Relaxed point defects in BaNb2O4 (P212121)

Each is one defect in a periodic cell, named by the atoms that it adds and removes. Nearby atoms may have rearranged, and its site needn't be the most stable one. Unless it was free, the lattice is the bulk crystal's, which may come from another functional.

One interstitial H atom (Ba32HNb64O128, charge +1), relaxed in r2SCAN:
225
Lattice="10.2396 11.8143 0 10.2396 -11.8143 0 10.2396 0 -13.2505" pbc="T T T"
Nb 19.69 -6.632 -13.242
Nb 24.803 -6.633 -13.241
Nb 22.24 -5.156 -13.229
Nb 17.135 -5.145 -13.231
Nb 14.563 -0.719 -13.241
Nb 19.682 -0.728 -13.241
Nb 24.806 -0.745 -13.241
Nb 29.928 -0.726 -13.241
Nb 22.234 0.741 -13.233
Nb 27.376 0.742 -13.23
Nb 12.001 0.754 -13.23
Nb 17.116 0.752 -13.23
Nb 19.669 5.19 -13.24
Nb 24.836 5.241 -13.244
Nb 17.116 6.66 -13.229
Nb 22.234 6.67 -13.23
O 17.957 -9.576 -11.972
O 18.017 -6.642 -11.95
O 12.835 -3.67 -11.97
O 17.958 -3.668 -11.969
O 23.074 -3.671 -11.969
O 23.132 -0.733 -11.951
O 12.834 2.237 -11.968
O 17.952 2.235 -11.966
O 23.066 2.213 -11.969
O 17.955 8.144 -11.968
O 20.53 -8.132 -11.931
O 23.136 -6.641 -11.946
O 15.404 -5.13 -11.923
O 20.518 -5.137 -11.917
O 15.41 -2.22 -11.93
O 20.53 -2.225 -11.932
O 25.649 -2.23 -11.93
O 12.896 -0.733 -11.947
O 18.016 -0.733 -11.946
O 28.259 -0.736 -11.946
O 10.279 0.77 -11.917
O 15.397 0.771 -11.917
O 20.521 0.767 -11.92
O 25.644 0.759 -11.922
O 15.409 3.682 -11.93
O 20.522 3.683 -11.935
O 25.675 3.681 -11.932
O 18.012 5.175 -11.945
O 23.125 5.195 -11.946
O 15.397 6.676 -11.917
O 20.519 6.68 -11.919
O 20.53 9.59 -11.931
Ba 16.432 -6.634 -9.968
Ba 21.54 -6.639 -9.981
Ba 11.299 -0.729 -9.981
Ba 16.417 -0.726 -9.98
Ba 21.537 -0.736 -9.976
Ba 26.661 -0.739 -9.975
Ba 16.413 5.175 -9.979
Ba 21.529 5.188 -9.965
Ba 19.419 -9.592 -9.882
Ba 14.292 -3.677 -9.876
Ba 19.416 -3.686 -9.883
Ba 24.53 -3.69 -9.883
Ba 14.291 2.222 -9.885
Ba 19.408 2.217 -9.876
Ba 24.529 2.225 -9.87
Ba 19.409 8.136 -9.883
O 15.314 -8.091 -7.958
O 10.193 -2.186 -7.956
O 15.313 -2.185 -7.956
O 20.433 -2.185 -7.956
O 10.194 3.721 -7.954
O 15.313 3.721 -7.953
O 20.433 3.722 -7.957
O 15.313 9.628 -7.956
O 17.813 -9.597 -7.928
O 12.757 -6.628 -7.904
O 17.878 -6.627 -7.902
O 15.301 -5.182 -7.944
O 20.421 -5.182 -7.941
O 12.693 -3.692 -7.927
O 17.814 -3.692 -7.927
O 22.933 -3.691 -7.925
O 7.637 -0.72 -7.904
O 12.757 -0.72 -7.903
O 17.876 -0.72 -7.903
O 22.996 -0.719 -7.904
O 10.181 0.726 -7.942
O 15.301 0.726 -7.939
O 20.421 0.725 -7.942
O 25.54 0.726 -7.945
O 12.694 2.216 -7.923
O 17.813 2.216 -7.925
O 22.933 2.217 -7.927
O 12.757 5.188 -7.901
O 17.876 5.187 -7.903
O 15.301 6.632 -7.939
O 20.421 6.634 -7.942
O 17.813 8.124 -7.925
Nb 16.146 -9.589 -6.631
Nb 13.591 -8.111 -6.641
Nb 11.031 -6.639 -6.602
Nb 16.15 -6.639 -6.602
Nb 13.586 -5.162 -6.615
Nb 18.706 -5.161 -6.614
Nb 11.026 -3.682 -6.63
Nb 16.147 -3.681 -6.631
Nb 21.266 -3.681 -6.631
Nb 8.471 -2.204 -6.642
Nb 13.591 -2.204 -6.642
Nb 18.711 -2.204 -6.643
Nb 5.91 -0.732 -6.604
Nb 11.031 -0.733 -6.605
Nb 16.151 -0.732 -6.603
Nb 21.271 -0.732 -6.602
Nb 8.465 0.746 -6.616
Nb 13.587 0.745 -6.613
Nb 18.706 0.745 -6.615
Nb 23.825 0.746 -6.615
Nb 11.026 2.225 -6.629
Nb 16.146 2.225 -6.628
Nb 21.266 2.225 -6.631
Nb 8.472 3.703 -6.642
Nb 13.59 3.703 -6.641
Nb 18.711 3.703 -6.642
Nb 11.03 5.175 -6.602
Nb 16.151 5.175 -6.602
Nb 13.586 6.653 -6.613
Nb 18.706 6.653 -6.616
Nb 16.146 8.133 -6.63
Nb 13.591 9.611 -6.643
O 12.741 -9.568 -5.304
O 15.317 -8.124 -5.341
O 12.753 -6.657 -5.289
O 17.872 -6.657 -5.288
O 10.132 -5.152 -5.318
O 15.252 -5.152 -5.319
O 7.622 -3.66 -5.304
O 12.741 -3.662 -5.304
O 17.861 -3.661 -5.304
O 10.198 -2.215 -5.342
O 15.318 -2.217 -5.342
O 20.438 -2.217 -5.342
O 12.754 -0.752 -5.29
O 17.874 -0.752 -5.289
O 7.633 -0.75 -5.29
O 22.993 -0.749 -5.29
O 5.013 0.755 -5.32
O 10.13 0.754 -5.321
O 15.253 0.754 -5.315
O 20.373 0.755 -5.319
O 7.62 2.245 -5.304
O 12.741 2.245 -5.299
O 17.862 2.246 -5.303
O 10.197 3.69 -5.339
O 15.317 3.691 -5.339
O 20.438 3.69 -5.342
O 12.753 5.157 -5.285
O 17.874 5.156 -5.288
O 10.131 6.663 -5.319
O 15.253 6.661 -5.316
O 12.741 8.156 -5.304
O 15.317 9.599 -5.342
Ba 11.733 -5.158 -3.361
Ba 16.849 -5.151 -3.361
Ba 6.608 0.748 -3.362
Ba 11.725 0.735 -3.374
Ba 16.866 0.75 -3.374
Ba 21.973 0.755 -3.361
Ba 11.726 6.674 -3.372
Ba 16.865 6.66 -3.374
Ba 13.857 -8.109 -3.263
Ba 8.738 -2.199 -3.267
Ba 13.858 -2.211 -3.269
Ba 18.98 -2.207 -3.266
Ba 8.723 3.704 -3.275
Ba 13.854 3.704 -3.276
Ba 18.985 3.705 -3.268
Ba 13.857 9.62 -3.268
O 12.837 -9.607 -1.33
O 10.338 -8.103 -1.301
O 7.733 -6.614 -1.315
O 12.85 -6.612 -1.316
O 10.275 -5.166 -1.279
O 15.393 -5.167 -1.278
O 7.721 -3.697 -1.331
O 12.837 -3.702 -1.33
O 17.958 -3.701 -1.329
O 5.217 -2.191 -1.301
O 10.337 -2.195 -1.302
O 15.457 -2.201 -1.301
O 2.61 -0.703 -1.316
O 7.73 -0.704 -1.316
O 12.85 -0.709 -1.316
O 17.974 -0.708 -1.317
O 5.153 0.743 -1.279
O 10.275 0.739 -1.277
O 15.404 0.727 -1.277
O 20.514 0.742 -1.279
O 7.715 2.206 -1.33
O 12.826 2.183 -1.338
O 17.961 2.208 -1.328
O 5.217 3.712 -1.301
O 10.322 3.712 -1.297
O 15.484 3.71 -1.313
O 7.728 5.204 -1.315
O 12.836 5.223 -1.323
O 10.276 6.651 -1.276
O 15.402 6.66 -1.276
O 12.837 8.117 -1.327
O 10.337 9.618 -1.3
H 13.714 3.702 -0.052
Nb 9.446 -9.589 -0.017
Nb 12.006 -8.111 -0.005
Nb 4.322 -3.664 -0.017
Nb 9.444 -3.681 -0.018
Nb 14.559 -3.688 -0.017
Nb 6.887 -2.2 -0.006
Nb 12.003 -2.209 -0.007
Nb 17.127 -2.209 -0.006
Nb 4.319 2.227 -0.017
Nb 9.425 2.217 -0.017
Nb 14.597 2.165 -0.024
Nb 6.88 3.703 -0.005
Nb 11.938 3.7 -0.008
Nb 17.138 3.703 -0.008
Nb 9.439 8.135 -0.017
Nb 12.004 9.615 -0.005

One interstitial H atom (Ba32HNb64O128, charge -1), loosely relaxed in r2SCAN:
225
Lattice="10.2396 11.8143 0 10.2396 -11.8143 0 10.2396 0 -13.2505" pbc="T T T"
Nb 17.12 -5.164 -13.234
Nb 22.239 -5.17 -13.241
Nb 17.126 -2.215 -13.248
Nb 19.684 -0.739 -13.23
Nb 24.806 -0.739 -13.237
Nb 17.121 0.74 -13.235
Nb 22.241 0.739 -13.218
Nb 27.359 0.739 -13.249
Nb 22.245 3.693 -13.246
Nb 19.684 5.173 -13.231
Nb 24.804 5.174 -13.236
Nb 17.121 6.648 -13.223
Nb 22.241 6.652 -13.225
O 12.87 2.228 -12.105
O 17.967 -9.589 -12.012
O 20.519 -8.145 -12.017
O 18.024 -6.657 -11.962
O 23.131 -6.672 -11.979
O 12.836 -3.675 -11.969
O 17.959 -3.688 -11.963
O 23.075 -3.689 -11.969
O 12.89 -0.725 -11.974
O 28.262 -0.739 -11.961
O 10.264 0.761 -12.001
O 17.951 2.225 -11.97
O 23.078 2.225 -11.958
O 15.394 3.658 -11.962
O 17.96 8.137 -11.962
O 20.525 -5.176 -11.928
O 15.401 -5.145 -11.912
O 15.407 -2.226 -11.928
O 20.53 -2.245 -11.923
O 25.651 -2.239 -11.925
O 18.011 -0.742 -11.937
O 23.14 -0.748 -11.936
O 15.381 0.773 -11.944
O 20.517 0.759 -11.906
O 25.646 0.758 -11.916
O 20.528 3.67 -11.921
O 25.657 3.671 -11.928
O 18.011 5.158 -11.939
O 23.138 5.165 -11.937
O 15.395 6.654 -11.916
O 20.519 6.674 -11.909
O 20.536 9.605 -11.94
Ba 21.555 -6.826 -9.985
Ba 16.432 -6.64 -9.989
Ba 16.386 -0.678 -9.986
Ba 21.527 -0.748 -9.987
Ba 26.673 -0.748 -9.988
Ba 11.311 -0.564 -9.981
H 11.603 2.21 -9.958
Ba 16.387 5.102 -9.988
Ba 21.525 5.171 -9.988
Ba 19.411 -9.601 -9.902
Ba 19.454 -3.751 -9.891
Ba 14.294 -3.677 -9.889
Ba 24.534 -3.712 -9.89
Ba 14.079 2.211 -9.897
Ba 19.407 2.212 -9.891
Ba 24.545 2.212 -9.889
Ba 19.456 8.176 -9.892
O 15.32 -8.102 -7.965
O 15.304 -5.19 -7.952
O 15.312 -2.188 -7.959
O 20.437 -2.205 -7.968
O 20.421 0.715 -7.958
O 20.432 3.713 -7.971
O 20.426 6.633 -7.956
O 15.316 9.619 -7.966
O 17.827 -9.607 -7.893
O 12.758 -6.633 -7.919
O 17.884 -6.643 -7.9
O 20.432 -5.213 -7.933
O 12.698 -3.694 -7.927
O 17.822 -3.708 -7.937
O 22.937 -3.704 -7.928
O 10.205 -2.171 -7.946
O 7.644 -0.722 -7.898
O 12.754 -0.711 -7.872
O 17.872 -0.73 -7.917
O 23 -0.732 -7.918
O 10.172 0.73 -7.874
O 15.279 0.729 -7.921
O 25.548 0.717 -7.948
O 17.807 2.207 -7.933
O 22.935 2.207 -7.943
O 10.185 3.699 -7.89
O 15.291 3.698 -7.936
O 12.757 5.158 -7.875
O 17.872 5.176 -7.918
O 15.302 6.617 -7.948
O 17.823 8.124 -7.939
O 12.734 2.205 -7.777
Nb 13.591 -8.119 -6.658
Nb 18.714 -2.217 -6.657
Nb 18.71 3.695 -6.655
Nb 13.594 9.599 -6.651
Nb 16.148 -9.598 -6.627
Nb 11.031 -6.646 -6.619
Nb 16.153 -6.648 -6.609
Nb 13.589 -5.169 -6.624
Nb 18.711 -5.174 -6.612
Nb 11.031 -3.686 -6.633
Nb 16.151 -3.692 -6.64
Nb 21.27 -3.696 -6.633
Nb 8.477 -2.211 -6.639
Nb 13.594 -2.211 -6.635
Nb 5.913 -0.74 -6.607
Nb 11.031 -0.738 -6.572
Nb 16.153 -0.742 -6.604
Nb 21.272 -0.744 -6.618
Nb 8.464 0.738 -6.584
Nb 13.594 0.735 -6.555
Nb 18.705 0.735 -6.628
Nb 23.827 0.736 -6.628
Nb 11.029 2.216 -6.569
Nb 16.145 2.216 -6.621
Nb 21.266 2.216 -6.647
Nb 8.471 3.694 -6.613
Nb 13.601 3.695 -6.583
Nb 11.033 5.164 -6.575
Nb 16.153 5.166 -6.605
Nb 13.589 6.642 -6.611
Nb 18.709 6.647 -6.633
Nb 16.152 8.124 -6.643
O 15.311 -8.13 -5.352
O 20.439 -2.223 -5.352
O 20.438 3.682 -5.357
O 15.32 9.587 -5.35
O 12.74 -9.575 -5.322
O 12.751 -6.666 -5.304
O 17.866 -6.66 -5.279
O 10.134 -5.164 -5.332
O 15.255 -5.162 -5.325
O 7.625 -3.674 -5.311
O 12.746 -3.676 -5.304
O 17.863 -3.669 -5.31
O 10.199 -2.237 -5.329
O 15.327 -2.233 -5.34
O 7.626 -0.771 -5.279
O 12.757 -0.777 -5.256
O 17.883 -0.764 -5.299
O 22.996 -0.763 -5.304
O 5.007 0.744 -5.32
O 10.121 0.737 -5.269
O 15.275 0.735 -5.295
O 20.374 0.745 -5.338
O 7.609 2.242 -5.28
O 17.87 2.234 -5.312
O 10.194 3.693 -5.297
O 15.342 3.691 -5.312
O 12.761 5.165 -5.258
O 17.88 5.156 -5.302
O 10.133 6.663 -5.307
O 15.262 6.661 -5.322
O 12.745 8.149 -5.304
O 12.75 2.238 -5.226
Ba 11.729 -5.163 -3.371
Ba 16.852 -5.16 -3.361
Ba 6.623 0.735 -3.365
Ba 16.871 0.734 -3.361
Ba 21.983 0.737 -3.393
Ba 11.73 6.66 -3.352
Ba 16.852 6.655 -3.364
Ba 13.858 -8.104 -3.286
Ba 8.741 -2.216 -3.257
Ba 13.866 -2.22 -3.259
Ba 18.982 -2.221 -3.272
Ba 11.738 0.728 -3.333
Ba 18.959 3.7 -3.29
Ba 13.868 9.593 -3.269
Ba 8.727 3.698 -3.244
Ba 13.854 3.703 -3.241
O 12.847 -9.623 -1.408
O 10.334 -8.104 -1.363
O 12.856 -6.605 -1.353
O 2.613 -0.73 -1.351
O 17.941 2.198 -1.365
O 7.719 -6.614 -1.339
O 10.273 -5.162 -1.298
O 15.401 -5.169 -1.284
O 7.717 -3.707 -1.331
O 12.839 -3.709 -1.334
O 17.959 -3.715 -1.331
O 5.225 -2.213 -1.307
O 10.338 -2.204 -1.296
O 15.456 -2.21 -1.299
O 7.737 -0.72 -1.314
O 12.851 -0.719 -1.309
O 17.958 -0.729 -1.337
O 5.17 0.715 -1.308
O 10.275 0.728 -1.266
O 15.386 0.728 -1.286
O 20.502 0.719 -1.339
O 7.728 2.191 -1.332
O 12.836 2.196 -1.32
O 5.24 3.71 -1.34
O 10.34 3.701 -1.293
O 15.451 3.703 -1.3
O 7.736 5.199 -1.314
O 12.846 5.194 -1.309
O 10.274 6.635 -1.273
O 15.391 6.639 -1.281
O 12.841 8.101 -1.332
O 10.34 9.593 -1.318
Nb 9.437 -9.601 -0.076
Nb 12.007 -8.123 -0.072
Nb 4.331 2.214 -0.079
Nb 9.444 -6.644 -0.028
Nb 14.566 -6.646 -0.014
Nb 4.322 -3.69 -0.016
Nb 9.441 -3.698 -0.016
Nb 14.561 -3.697 -0.015
Nb 12.006 -2.219 -0.001
Nb 17.126 -2.218 -0.007
Nb 4.324 -0.734 -0.009
Nb 19.683 -0.737 -0.026
Nb 1.76 0.743 -0.041
Nb 9.442 2.213 -0.011
Nb 14.562 2.213 -0.014
Nb 6.886 3.691 -0.014
Nb 17.126 3.694 -0.023
Nb 9.442 8.125 -0.016
Nb 12.004 9.603 -0.015
